Relaxed structures from a DFT study of BuSH adsorbed on bare Ru(0001)

They can include metastable forms and reference structures, such as a clean host or a free molecule. Learned potentials proposed many of the starting structures, and made any amorphous part.

A slab (C4H10Ru64S), relaxed in r2SCAN+rVV10 with the first 32 atoms held:
79
Lattice="10.788 0 0 -5.394 9.3427 0 0 0 27" pbc="T T F"
Ru 0 1.557 5
Ru 2.697 1.557 5
Ru 5.394 1.557 5
Ru 8.091 1.557 5
Ru -1.349 3.893 5
Ru 1.349 3.893 5
Ru 4.045 3.893 5
Ru 6.743 3.893 5
Ru -2.697 6.229 5
Ru 0 6.229 5
Ru 2.697 6.229 5
Ru 5.394 6.229 5
Ru -4.045 8.564 5
Ru -1.349 8.564 5
Ru 1.349 8.564 5
Ru 4.045 8.564 5
Ru 1.349 0.779 7.126
Ru 4.045 0.779 7.126
Ru 6.743 0.779 7.126
Ru 9.44 0.779 7.126
Ru 0 3.114 7.126
Ru 2.697 3.114 7.126
Ru 5.394 3.114 7.126
Ru 8.091 3.114 7.126
Ru -1.349 5.45 7.126
Ru 1.349 5.45 7.126
Ru 4.045 5.45 7.126
Ru 6.743 5.45 7.126
Ru -2.697 7.786 7.126
Ru 0 7.786 7.126
Ru 2.697 7.786 7.126
Ru 5.394 7.786 7.126
Ru 0.009 1.557 9.236
Ru 2.712 1.564 9.239
Ru -1.337 3.886 9.248
Ru 1.359 3.886 9.242
Ru -2.693 6.225 9.247
Ru 0.011 6.223 9.246
Ru 2.708 6.224 9.244
Ru 5.397 6.216 9.246
Ru -4.037 8.559 9.241
Ru -1.343 8.562 9.248
Ru 1.361 8.558 9.249
Ru 4.054 8.555 9.242
Ru 5.404 1.549 9.25
Ru 8.096 1.553 9.252
Ru 4.053 3.89 9.256
Ru 6.754 3.89 9.25
Ru 1.361 0.783 11.342
Ru 4.066 0.78 11.295
Ru 6.747 0.771 11.298
Ru 9.4 0.802 11.279
Ru -0.002 3.124 11.295
Ru 2.704 3.128 11.296
Ru 5.4 3.112 11.299
Ru 8.101 3.113 11.297
Ru -1.344 5.448 11.294
Ru 1.353 5.447 11.298
Ru 4.04 5.437 11.298
Ru 6.751 5.432 11.293
Ru -2.645 7.75 11.29
Ru 0.006 7.782 11.294
Ru 2.686 7.782 11.297
Ru 5.407 7.766 11.366
S -4.709 8.997 13.228
H 3.496 0.483 13.848
H 10.581 0.254 14.064
H -2.989 7.649 14.135
H 1.611 1.998 14.481
H 3.937 2.877 14.477
C -3.471 8.55 14.527
C 2.922 0.32 14.776
C 2.329 1.645 15.232
C 3.403 2.707 15.417
H -4.054 8.287 15.413
H -1.747 9.296 15.512
H 2.972 3.66 15.728
H 1.767 1.5 16.163
H 4.137 2.403 16.168

A slab (C4H10Ru64S), relaxed in r2SCAN+rVV10 with the first 32 atoms held:
79
Lattice="10.788 0 0 -5.394 9.3427 0 0 0 27" pbc="T T F"
Ru 0 1.557 5
Ru 2.697 1.557 5
Ru 5.394 1.557 5
Ru 8.091 1.557 5
Ru -1.349 3.893 5
Ru 1.349 3.893 5
Ru 4.045 3.893 5
Ru 6.743 3.893 5
Ru -2.697 6.229 5
Ru 0 6.229 5
Ru 2.697 6.229 5
Ru 5.394 6.229 5
Ru -4.045 8.564 5
Ru -1.349 8.564 5
Ru 1.349 8.564 5
Ru 4.045 8.564 5
Ru 1.349 0.779 7.126
Ru 4.045 0.779 7.126
Ru 6.743 0.779 7.126
Ru 9.44 0.779 7.126
Ru 0 3.114 7.126
Ru 2.697 3.114 7.126
Ru 5.394 3.114 7.126
Ru 8.091 3.114 7.126
Ru -1.349 5.45 7.126
Ru 1.349 5.45 7.126
Ru 4.045 5.45 7.126
Ru 6.743 5.45 7.126
Ru -2.697 7.786 7.126
Ru 0 7.786 7.126
Ru 2.697 7.786 7.126
Ru 5.394 7.786 7.126
Ru 0.007 1.553 9.243
Ru 2.707 1.551 9.236
Ru 5.4 1.551 9.247
Ru 8.103 1.554 9.249
Ru -1.342 3.895 9.246
Ru 1.353 3.891 9.24
Ru 4.059 3.891 9.245
Ru 0.009 6.223 9.245
Ru 2.703 6.221 9.246
Ru 5.4 6.224 9.248
Ru -4.034 8.548 9.237
Ru -1.341 8.559 9.243
Ru 1.354 8.559 9.246
Ru 4.059 8.561 9.246
Ru 6.751 3.884 9.251
Ru -2.686 6.223 9.256
Ru 9.395 0.746 11.294
Ru 1.343 0.759 11.342
Ru 4.063 0.775 11.295
Ru 6.745 0.778 11.296
Ru 2.751 3.15 11.276
Ru 5.401 3.107 11.297
Ru 8.082 3.114 11.294
Ru 6.747 5.447 11.297
Ru -1.346 5.464 11.297
Ru 1.358 5.466 11.295
Ru 4.049 5.451 11.294
Ru -2.683 7.77 11.293
Ru 0.001 7.782 11.298
Ru 2.7 7.783 11.293
Ru 5.394 7.769 11.292
Ru -0.01 3.113 11.368
S 0.778 1.949 13.23
H 3.327 0.851 13.758
H 2.599 3.312 13.837
H -0.044 1.386 14.157
C 2.111 2.491 14.384
H 5.646 0.328 14.511
H 4.801 2.673 14.59
C 3.095 1.384 14.697
C 4.399 1.919 15.279
H 1.621 2.914 15.264
H 2.643 0.639 15.361
C 5.423 0.808 15.469
H 6.359 1.196 15.873
H 5.052 0.038 16.149
H 4.207 2.431 16.228

A slab (C4H10Ru64S), relaxed in r2SCAN+rVV10 with the first 32 atoms held:
79
Lattice="10.788 0 0 -5.394 9.3427 0 0 0 27" pbc="T T F"
Ru 0 1.557 5
Ru 2.697 1.557 5
Ru 5.394 1.557 5
Ru 8.091 1.557 5
Ru -1.349 3.893 5
Ru 1.349 3.893 5
Ru 4.045 3.893 5
Ru 6.743 3.893 5
Ru -2.697 6.229 5
Ru 0 6.229 5
Ru 2.697 6.229 5
Ru 5.394 6.229 5
Ru -4.045 8.564 5
Ru -1.349 8.564 5
Ru 1.349 8.564 5
Ru 4.045 8.564 5
Ru 1.349 0.779 7.126
Ru 4.045 0.779 7.126
Ru 6.743 0.779 7.126
Ru 9.44 0.779 7.126
Ru 0 3.114 7.126
Ru 2.697 3.114 7.126
Ru 5.394 3.114 7.126
Ru 8.091 3.114 7.126
Ru -1.349 5.45 7.126
Ru 1.349 5.45 7.126
Ru 4.045 5.45 7.126
Ru 6.743 5.45 7.126
Ru -2.697 7.786 7.126
Ru 0 7.786 7.126
Ru 2.697 7.786 7.126
Ru 5.394 7.786 7.126
Ru 0.009 1.553 9.242
Ru 2.705 1.554 9.238
Ru 5.402 1.552 9.248
Ru 8.103 1.555 9.249
Ru -1.343 3.896 9.242
Ru 1.356 3.89 9.242
Ru 4.058 3.889 9.243
Ru 0.008 6.225 9.245
Ru 2.704 6.222 9.246
Ru 5.4 6.226 9.247
Ru -4.034 8.55 9.239
Ru -1.34 8.558 9.247
Ru 1.354 8.559 9.244
Ru 4.059 8.561 9.245
Ru 6.75 3.885 9.252
Ru -2.685 6.224 9.256
Ru 9.392 0.744 11.292
Ru 1.342 0.759 11.342
Ru 4.061 0.777 11.307
Ru 6.755 0.778 11.292
Ru 5.404 3.115 11.294
Ru 8.082 3.113 11.292
Ru 2.748 3.158 11.278
Ru 4.048 5.448 11.294
Ru 6.746 5.449 11.297
Ru -1.345 5.465 11.297
Ru 1.36 5.465 11.295
Ru -2.69 7.76 11.292
Ru 0.005 7.777 11.298
Ru 2.698 7.785 11.293
Ru 5.396 7.768 11.293
Ru -0.01 3.116 11.367
S 0.729 1.94 13.22
H 3.49 0.577 13.419
H 2.56 3.213 14.016
H -0.159 1.372 14.083
H 4.551 1.7 14.29
C 3.842 0.879 14.433
C 1.884 2.521 14.533
H -0.006 8.714 14.483
H -1.558 8.172 15.124
C -0.875 9.023 15.069
C 2.63 1.379 15.211
H 1.264 3.098 15.223
H 1.942 0.548 15.407
H -0.536 9.255 16.083
H 2.963 1.734 16.194

A slab (C4H10Ru64S), relaxed in r2SCAN+rVV10 with the first 32 atoms held:
79
Lattice="10.788 0 0 -5.394 9.3427 0 0 0 27" pbc="T T F"
Ru 0 1.557 5
Ru 2.697 1.557 5
Ru 5.394 1.557 5
Ru 8.091 1.557 5
Ru -1.349 3.893 5
Ru 1.349 3.893 5
Ru 4.045 3.893 5
Ru 6.743 3.893 5
Ru -2.697 6.229 5
Ru 0 6.229 5
Ru 2.697 6.229 5
Ru 5.394 6.229 5
Ru -4.045 8.564 5
Ru -1.349 8.564 5
Ru 1.349 8.564 5
Ru 4.045 8.564 5
Ru 1.349 0.779 7.126
Ru 4.045 0.779 7.126
Ru 6.743 0.779 7.126
Ru 9.44 0.779 7.126
Ru 0 3.114 7.126
Ru 2.697 3.114 7.126
Ru 5.394 3.114 7.126
Ru 8.091 3.114 7.126
Ru -1.349 5.45 7.126
Ru 1.349 5.45 7.126
Ru 4.045 5.45 7.126
Ru 6.743 5.45 7.126
Ru -2.697 7.786 7.126
Ru 0 7.786 7.126
Ru 2.697 7.786 7.126
Ru 5.394 7.786 7.126
Ru 0.007 1.547 9.24
Ru 2.705 1.553 9.241
Ru 5.398 1.555 9.248
Ru 8.103 1.551 9.248
Ru -1.345 3.891 9.248
Ru 1.359 3.891 9.237
Ru 4.06 3.899 9.241
Ru 6.753 3.884 9.25
Ru 0.012 6.221 9.248
Ru 2.706 6.221 9.243
Ru -4.043 8.55 9.245
Ru -1.344 8.562 9.248
Ru 1.359 8.558 9.246
Ru 4.056 8.559 9.243
Ru -2.685 6.225 9.252
Ru 5.401 6.225 9.256
Ru 4.096 0.747 11.292
Ru 6.747 0.776 11.294
Ru 9.427 0.771 11.294
Ru -0.042 3.135 11.278
Ru 5.413 3.115 11.292
Ru 8.093 3.106 11.296
Ru 6.747 5.445 11.298
Ru -1.342 5.451 11.298
Ru 1.35 5.461 11.296
Ru 4.053 5.461 11.296
Ru -2.686 7.77 11.293
Ru 0.006 7.784 11.293
Ru 2.701 7.782 11.298
Ru 5.387 7.773 11.298
Ru 1.357 0.759 11.364
Ru 2.718 3.115 11.354
S 1.987 1.989 13.225
H -0.07 2.931 13.841
H 2.891 1.532 14.136
H 1.674 4.715 14.163
H -0.563 5.923 14.328
C 0.842 2.767 14.431
H -1.442 4.457 14.752
C 1.398 4.056 14.998
H 0.623 2.014 15.194
C -0.844 5.273 15.164
H 2.32 3.846 15.55
H -1.493 5.848 15.827
C 0.394 4.776 15.902
H 0.908 5.626 16.36
H 0.102 4.114 16.726

A slab (C4H10Ru64S), relaxed in r2SCAN+rVV10 with the first 32 atoms held:
79
Lattice="10.788 0 0 -5.394 9.3427 0 0 0 27" pbc="T T F"
Ru 0 1.557 5
Ru 2.697 1.557 5
Ru 5.394 1.557 5
Ru 8.091 1.557 5
Ru -1.349 3.893 5
Ru 1.349 3.893 5
Ru 4.045 3.893 5
Ru 6.743 3.893 5
Ru -2.697 6.229 5
Ru 0 6.229 5
Ru 2.697 6.229 5
Ru 5.394 6.229 5
Ru -4.045 8.564 5
Ru -1.349 8.564 5
Ru 1.349 8.564 5
Ru 4.045 8.564 5
Ru 1.349 0.779 7.126
Ru 4.045 0.779 7.126
Ru 6.743 0.779 7.126
Ru 9.44 0.779 7.126
Ru 0 3.114 7.126
Ru 2.697 3.114 7.126
Ru 5.394 3.114 7.126
Ru 8.091 3.114 7.126
Ru -1.349 5.45 7.126
Ru 1.349 5.45 7.126
Ru 4.045 5.45 7.126
Ru 6.743 5.45 7.126
Ru -2.697 7.786 7.126
Ru 0 7.786 7.126
Ru 2.697 7.786 7.126
Ru 5.394 7.786 7.126
Ru 0.006 1.555 9.215
Ru 5.407 1.554 9.245
Ru -1.341 3.896 9.24
Ru 1.355 3.893 9.245
Ru 4.061 3.89 9.248
Ru -2.687 6.221 9.245
Ru 0.01 6.223 9.242
Ru 5.401 6.221 9.249
Ru -4.033 8.557 9.246
Ru -1.341 8.561 9.246
Ru 1.359 8.56 9.243
Ru 2.706 1.548 9.259
Ru 8.102 1.547 9.261
Ru 6.743 3.89 9.253
Ru 2.706 6.225 9.25
Ru 4.052 8.563 9.254
Ru 9.401 0.745 11.35
Ru 4.084 0.778 11.312
Ru 6.732 0.771 11.294
Ru 2.738 3.145 11.298
Ru 5.399 3.105 11.296
Ru 8.062 3.134 11.287
Ru 0.005 3.176 11.324
Ru -1.342 5.451 11.291
Ru 1.352 5.463 11.293
Ru 4.05 5.453 11.293
Ru 6.751 5.457 11.295
Ru 5.389 7.731 11.29
Ru -2.687 7.759 11.308
Ru 0.015 7.778 11.294
Ru 2.693 7.774 11.295
Ru 1.377 0.76 11.366
H 2.69 0.014 12.39
S 0.028 1.637 13.005
H 2.591 2.541 13.774
H 1.525 3.863 14.249
C 1.909 2.89 14.572
C 0.76 1.909 14.685
H 4.543 3.662 14.857
H 1.077 0.921 15.024
H -0.05 2.277 15.317
H 3.51 5.001 15.347
C 3.876 4.016 15.647
C 2.72 3.044 15.854
H 3.104 2.065 16.161
H 4.464 4.135 16.558
H 2.07 3.395 16.662

A slab (C4H10Ru64S), relaxed in r2SCAN+rVV10 with the first 32 atoms held:
79
Lattice="10.788 0 0 -5.394 9.3427 0 0 0 27" pbc="T T F"
Ru 0 1.557 5
Ru 2.697 1.557 5
Ru 5.394 1.557 5
Ru 8.091 1.557 5
Ru -1.349 3.893 5
Ru 1.349 3.893 5
Ru 4.045 3.893 5
Ru 6.743 3.893 5
Ru -2.697 6.229 5
Ru 0 6.229 5
Ru 2.697 6.229 5
Ru 5.394 6.229 5
Ru -4.045 8.564 5
Ru -1.349 8.564 5
Ru 1.349 8.564 5
Ru 4.045 8.564 5
Ru 1.349 0.779 7.126
Ru 4.045 0.779 7.126
Ru 6.743 0.779 7.126
Ru 9.44 0.779 7.126
Ru 0 3.114 7.126
Ru 2.697 3.114 7.126
Ru 5.394 3.114 7.126
Ru 8.091 3.114 7.126
Ru -1.349 5.45 7.126
Ru 1.349 5.45 7.126
Ru 4.045 5.45 7.126
Ru 6.743 5.45 7.126
Ru -2.697 7.786 7.126
Ru 0 7.786 7.126
Ru 2.697 7.786 7.126
Ru 5.394 7.786 7.126
Ru 0.007 1.548 9.246
Ru 2.705 1.55 9.217
Ru 8.1 1.553 9.25
Ru -1.347 3.893 9.248
Ru 4.049 3.896 9.249
Ru 0.006 6.224 9.242
Ru 2.705 6.223 9.249
Ru 5.403 6.226 9.243
Ru -4.044 8.556 9.241
Ru 1.357 8.562 9.243
Ru 4.053 8.561 9.244
Ru 5.4 1.551 9.251
Ru 1.365 3.893 9.259
Ru 6.757 3.89 9.25
Ru -2.686 6.216 9.255
Ru -1.339 8.562 9.256
Ru 1.298 0.738 11.328
Ru 4.098 0.748 11.345
Ru 6.755 0.777 11.293
Ru 9.433 0.767 11.293
Ru -0.037 3.125 11.298
Ru 5.448 3.131 11.288
Ru 8.087 3.104 11.293
Ru 6.74 5.444 11.293
Ru -1.337 5.454 11.293
Ru 1.338 5.48 11.313
Ru 4.069 5.468 11.313
Ru -2.694 7.737 11.288
Ru 0.016 7.775 11.292
Ru 2.699 7.797 11.296
Ru 5.392 7.782 11.293
Ru 2.705 3.145 11.375
H 2.692 4.668 12.394
S 2.658 1.509 12.98
H 0.248 3.103 13.506
H 8.909 2.187 14.473
H 0.308 0.842 14.554
C 0.126 2.987 14.605
H -1.817 3.945 14.582
C 2.293 1.623 14.784
C -1.353 3.024 14.942
C 0.797 1.694 15.043
H 0.649 3.852 15.028
H 2.829 2.508 15.134
H 2.743 0.729 15.217
H -1.511 2.961 16.022
H 0.649 1.563 16.122

A slab (C4H10Ru64S), relaxed in r2SCAN+rVV10 with the first 32 atoms held:
79
Lattice="10.788 0 0 -5.394 9.3427 0 0 0 27" pbc="T T F"
Ru 0 1.557 5
Ru 2.697 1.557 5
Ru 5.394 1.557 5
Ru 8.091 1.557 5
Ru -1.349 3.893 5
Ru 1.349 3.893 5
Ru 4.045 3.893 5
Ru 6.743 3.893 5
Ru -2.697 6.229 5
Ru 0 6.229 5
Ru 2.697 6.229 5
Ru 5.394 6.229 5
Ru -4.045 8.564 5
Ru -1.349 8.564 5
Ru 1.349 8.564 5
Ru 4.045 8.564 5
Ru 1.349 0.779 7.126
Ru 4.045 0.779 7.126
Ru 6.743 0.779 7.126
Ru 9.44 0.779 7.126
Ru 0 3.114 7.126
Ru 2.697 3.114 7.126
Ru 5.394 3.114 7.126
Ru 8.091 3.114 7.126
Ru -1.349 5.45 7.126
Ru 1.349 5.45 7.126
Ru 4.045 5.45 7.126
Ru 6.743 5.45 7.126
Ru -2.697 7.786 7.126
Ru 0 7.786 7.126
Ru 2.697 7.786 7.126
Ru 5.394 7.786 7.126
Ru 0.01 1.554 9.218
Ru 2.709 1.552 9.246
Ru 5.401 1.553 9.244
Ru 6.746 3.892 9.248
Ru 0.008 6.224 9.244
Ru 2.704 6.221 9.246
Ru 5.403 6.217 9.246
Ru -4.037 8.559 9.245
Ru -1.341 8.559 9.243
Ru 1.357 8.56 9.248
Ru 8.099 1.546 9.251
Ru -1.336 3.889 9.25
Ru 1.354 3.894 9.252
Ru 4.06 3.891 9.254
Ru -2.688 6.223 9.251
Ru 4.045 8.562 9.253
Ru 1.402 0.749 11.328
Ru 4.056 0.77 11.29
Ru 6.721 0.783 11.314
Ru 2.742 3.134 11.288
Ru 5.405 3.103 11.295
Ru 8.059 3.144 11.288
Ru 0.006 3.176 11.348
Ru -1.349 5.457 11.294
Ru 1.353 5.46 11.294
Ru 4.049 5.455 11.293
Ru 6.753 5.451 11.294
Ru 5.404 7.732 11.288
Ru -2.687 7.778 11.291
Ru -0.007 7.78 11.297
Ru 2.691 7.755 11.314
Ru 9.417 0.756 11.381
H 8.096 0.006 12.399
S 0.056 1.557 12.981
H -3.467 8.799 14.07
H 4.801 8.5 14.303
H 6.351 6.507 14.364
C -0.096 1.19 14.78
C -3.944 8.512 15.016
C 5.414 9.039 15.039
H 9.717 1.596 15.055
H -2.861 6.634 15.141
C -3.889 7 15.174
H 0.693 1.768 15.266
H -3.367 8.999 15.81
H 4.959 8.834 16.015
H 6.453 6.681 16.12

A slab (C4H10Ru64S), relaxed in rev-vdW-DF2 with the first 32 atoms held:
79
Lattice="10.8452 0 0 -5.4226 9.3922 0 0 0 27.1431" pbc="T T F"
Ru 0 1.565 5.026
Ru 2.711 1.565 5.026
Ru 5.423 1.565 5.026
Ru 8.134 1.565 5.026
Ru -1.356 3.914 5.026
Ru 1.356 3.914 5.026
Ru 4.066 3.914 5.026
Ru 6.779 3.914 5.026
Ru -2.711 6.262 5.026
Ru 0 6.262 5.026
Ru 2.711 6.262 5.026
Ru 5.423 6.262 5.026
Ru -4.066 8.609 5.026
Ru -1.356 8.609 5.026
Ru 1.356 8.609 5.026
Ru 4.066 8.609 5.026
Ru 1.356 0.783 7.164
Ru 4.066 0.783 7.164
Ru 6.779 0.783 7.164
Ru 9.49 0.783 7.164
Ru 0 3.131 7.164
Ru 2.711 3.131 7.164
Ru 5.423 3.131 7.164
Ru 8.134 3.131 7.164
Ru -1.356 5.479 7.164
Ru 1.356 5.479 7.164
Ru 4.066 5.479 7.164
Ru 6.779 5.479 7.164
Ru -2.711 7.827 7.164
Ru 0 7.827 7.164
Ru 2.711 7.827 7.164
Ru 5.423 7.827 7.164
Ru 0.007 1.566 9.286
Ru 2.725 1.572 9.289
Ru 5.429 1.558 9.297
Ru 8.139 1.562 9.298
Ru -1.345 3.907 9.296
Ru 1.364 3.908 9.29
Ru 4.072 3.911 9.303
Ru 6.787 3.912 9.297
Ru 5.424 6.25 9.295
Ru -2.709 6.259 9.294
Ru 0.009 6.257 9.294
Ru 2.72 6.258 9.292
Ru -4.059 8.605 9.289
Ru -1.353 8.608 9.294
Ru 1.366 8.604 9.297
Ru 4.072 8.602 9.29
Ru 9.448 0.807 11.34
Ru -2.659 7.791 11.35
Ru 1.369 0.788 11.403
Ru 4.086 0.784 11.356
Ru 6.781 0.776 11.358
Ru -0.002 3.141 11.357
Ru 2.717 3.144 11.358
Ru 5.427 3.129 11.359
Ru 8.142 3.13 11.358
Ru -1.353 5.478 11.355
Ru 1.359 5.476 11.36
Ru 4.06 5.466 11.36
Ru 6.786 5.462 11.355
Ru 0.004 7.824 11.355
Ru 2.7 7.823 11.359
Ru 5.432 7.808 11.42
S -4.738 9.038 13.302
H 3.498 0.445 13.966
H 10.623 0.247 14.141
H -3.038 7.646 14.212
C -3.513 8.554 14.619
H 1.626 1.97 14.655
H 3.974 2.832 14.701
C 2.922 0.259 14.898
C 2.341 1.578 15.401
H -4.119 8.283 15.498
C 3.429 2.625 15.636
H -1.771 9.251 15.625
H 3.001 3.574 15.99
H 1.769 1.404 16.33
H 4.161 2.28 16.383

A slab (C4H10Ru64S), relaxed in vdW-DF2 with the first 32 atoms held:
79
Lattice="11.1785 0 0 -5.5893 9.6809 0 0 0 27.9774" pbc="T T F"
Ru 0 1.613 5.181
Ru 2.795 1.613 5.181
Ru 5.589 1.613 5.181
Ru 8.384 1.613 5.181
Ru -1.398 4.034 5.181
Ru 1.398 4.034 5.181
Ru 4.191 4.034 5.181
Ru 6.987 4.034 5.181
Ru -2.795 6.455 5.181
Ru 0 6.455 5.181
Ru 2.795 6.455 5.181
Ru 5.589 6.455 5.181
Ru -4.191 8.874 5.181
Ru -1.398 8.874 5.181
Ru 1.398 8.874 5.181
Ru 4.191 8.874 5.181
Ru 1.398 0.807 7.384
Ru 4.191 0.807 7.384
Ru 6.987 0.807 7.384
Ru 9.782 0.807 7.384
Ru 0 3.227 7.384
Ru 2.795 3.227 7.384
Ru 5.589 3.227 7.384
Ru 8.384 3.227 7.384
Ru -1.398 5.647 7.384
Ru 1.398 5.647 7.384
Ru 4.191 5.647 7.384
Ru 6.987 5.647 7.384
Ru -2.795 8.068 7.384
Ru 0 8.068 7.384
Ru 2.795 8.068 7.384
Ru 5.589 8.068 7.384
Ru 0.009 1.613 9.573
Ru 2.803 1.619 9.581
Ru 5.594 1.607 9.581
Ru 8.386 1.611 9.58
Ru -1.387 4.027 9.581
Ru 1.405 4.028 9.575
Ru 4.197 4.032 9.589
Ru 6.994 4.034 9.581
Ru -2.792 6.45 9.576
Ru 0.009 6.449 9.579
Ru 5.59 6.447 9.59
Ru 2.803 6.452 9.577
Ru -4.183 8.87 9.579
Ru -1.393 8.873 9.575
Ru 1.409 8.868 9.581
Ru 4.199 8.866 9.578
Ru 4.213 0.808 11.699
Ru 6.989 0.798 11.703
Ru 9.725 0.84 11.679
Ru -0.003 3.236 11.704
Ru 2.801 3.242 11.706
Ru 5.593 3.224 11.706
Ru 8.393 3.227 11.703
Ru -1.394 5.644 11.701
Ru 1.401 5.644 11.707
Ru 4.182 5.631 11.708
Ru 6.996 5.631 11.701
Ru -2.729 8.023 11.687
Ru 0.005 8.066 11.701
Ru 2.784 8.065 11.705
Ru 1.414 0.806 11.762
Ru 5.602 8.044 11.772
S -4.884 9.344 13.791
H 10.979 0.305 14.585
H 3.557 0.452 14.555
H -3.207 7.957 14.814
H 1.702 2.03 15.235
C -3.665 8.876 15.179
H 4.067 2.865 15.299
C 2.966 0.282 15.464
C 2.403 1.623 15.972
H -4.296 8.65 16.041
C 3.517 2.659 16.222
H -1.928 9.549 16.206
H 3.101 3.603 16.58
H 1.833 1.456 16.895
H 4.231 2.298 16.967

A slab (C4H10Ru64S), relaxed in rev-vdW-DF2 with the first 32 atoms held:
79
Lattice="10.8452 0 0 -5.4226 9.3922 0 0 0 27.1431" pbc="T T F"
Ru 0 1.565 5.026
Ru 2.711 1.565 5.026
Ru 5.423 1.565 5.026
Ru 8.134 1.565 5.026
Ru -1.356 3.914 5.026
Ru 1.356 3.914 5.026
Ru 4.066 3.914 5.026
Ru 6.779 3.914 5.026
Ru -2.711 6.262 5.026
Ru 0 6.262 5.026
Ru 2.711 6.262 5.026
Ru 5.423 6.262 5.026
Ru -4.066 8.609 5.026
Ru -1.356 8.609 5.026
Ru 1.356 8.609 5.026
Ru 4.066 8.609 5.026
Ru 1.356 0.783 7.164
Ru 4.066 0.783 7.164
Ru 6.779 0.783 7.164
Ru 9.49 0.783 7.164
Ru 0 3.131 7.164
Ru 2.711 3.131 7.164
Ru 5.423 3.131 7.164
Ru 8.134 3.131 7.164
Ru -1.356 5.479 7.164
Ru 1.356 5.479 7.164
Ru 4.066 5.479 7.164
Ru 6.779 5.479 7.164
Ru -2.711 7.827 7.164
Ru 0 7.827 7.164
Ru 2.711 7.827 7.164
Ru 5.423 7.827 7.164
Ru 0.005 1.558 9.294
Ru 2.718 1.559 9.267
Ru 5.428 1.561 9.298
Ru 8.141 1.562 9.298
Ru -1.354 3.914 9.295
Ru 1.369 3.914 9.306
Ru 4.07 3.916 9.298
Ru 6.789 3.91 9.296
Ru -2.702 6.252 9.301
Ru 0.005 6.258 9.29
Ru 2.718 6.258 9.296
Ru 5.43 6.26 9.291
Ru -4.067 8.602 9.291
Ru -1.347 8.608 9.304
Ru 1.362 8.607 9.291
Ru 4.073 8.606 9.291
Ru -2.709 7.779 11.35
Ru 1.303 0.743 11.388
Ru 4.122 0.751 11.404
Ru 6.79 0.781 11.355
Ru 9.483 0.773 11.354
Ru -0.041 3.143 11.359
Ru 5.476 3.149 11.351
Ru 8.131 3.121 11.353
Ru 2.717 3.162 11.43
Ru -1.345 5.481 11.354
Ru 1.343 5.507 11.374
Ru 4.089 5.498 11.373
Ru 6.775 5.474 11.354
Ru 0.015 7.817 11.353
Ru 2.712 7.838 11.358
Ru 5.419 7.823 11.354
H 2.706 4.7 12.46
S 2.678 1.517 13.045
H 0.247 3.094 13.644
H 0.359 0.814 14.676
H 8.991 2.16 14.668
C 0.162 2.969 14.753
H -1.792 3.929 14.8
C 2.349 1.618 14.871
C -1.312 2.998 15.135
C 0.855 1.673 15.164
H 2.89 2.513 15.214
H 0.696 3.839 15.174
H 2.824 0.718 15.287
H -1.44 2.919 16.227
H 0.732 1.527 16.253

A slab (C4H10Ru64S), relaxed in vdW-DF2 with the first 32 atoms held:
79
Lattice="11.1785 0 0 -5.5893 9.6809 0 0 0 27.9774" pbc="T T F"
Ru 0 1.613 5.181
Ru 2.795 1.613 5.181
Ru 5.589 1.613 5.181
Ru 8.384 1.613 5.181
Ru -1.398 4.034 5.181
Ru 1.398 4.034 5.181
Ru 4.191 4.034 5.181
Ru 6.987 4.034 5.181
Ru -2.795 6.455 5.181
Ru 0 6.455 5.181
Ru 2.795 6.455 5.181
Ru 5.589 6.455 5.181
Ru -4.191 8.874 5.181
Ru -1.398 8.874 5.181
Ru 1.398 8.874 5.181
Ru 4.191 8.874 5.181
Ru 1.398 0.807 7.384
Ru 4.191 0.807 7.384
Ru 6.987 0.807 7.384
Ru 9.782 0.807 7.384
Ru 0 3.227 7.384
Ru 2.795 3.227 7.384
Ru 5.589 3.227 7.384
Ru 8.384 3.227 7.384
Ru -1.398 5.647 7.384
Ru 1.398 5.647 7.384
Ru 4.191 5.647 7.384
Ru 6.987 5.647 7.384
Ru -2.795 8.068 7.384
Ru 0 8.068 7.384
Ru 2.795 8.068 7.384
Ru 5.589 8.068 7.384
Ru 0.007 1.604 9.58
Ru 2.802 1.607 9.55
Ru 5.593 1.607 9.586
Ru 8.391 1.61 9.583
Ru -1.397 4.035 9.577
Ru 1.414 4.035 9.595
Ru 4.19 4.037 9.589
Ru 6.998 4.031 9.578
Ru -2.786 6.443 9.584
Ru 0.004 6.451 9.574
Ru 2.801 6.451 9.582
Ru 5.597 6.452 9.577
Ru -4.194 8.871 9.58
Ru -1.388 8.874 9.592
Ru 1.404 8.872 9.576
Ru 4.198 8.871 9.575
Ru 1.334 0.763 11.747
Ru 6.996 0.804 11.701
Ru 9.779 0.801 11.701
Ru -0.053 3.244 11.694
Ru 5.652 3.248 11.694
Ru 8.384 3.215 11.699
Ru -1.379 5.647 11.699
Ru 6.978 5.642 11.698
Ru 1.376 5.675 11.725
Ru 4.222 5.668 11.724
Ru -2.793 8.01 11.692
Ru 0.017 8.059 11.699
Ru 2.795 8.083 11.704
Ru 5.585 8.064 11.701
Ru 4.259 0.769 11.757
Ru 2.8 3.263 11.79
H 2.789 4.849 12.792
S 2.766 1.556 13.459
H 0.397 3.226 14.35
H 0.5 0.863 15.254
C 2.519 1.62 15.349
H 9.48 2.252 15.346
C 0.341 3.025 15.428
H -1.605 3.994 15.614
H 3.003 0.711 15.707
C 1.037 1.685 15.74
H 3.087 2.494 15.674
C -1.136 3.039 15.859
H 0.885 3.843 15.915
H 0.984 1.495 16.821
H -1.235 2.878 16.937
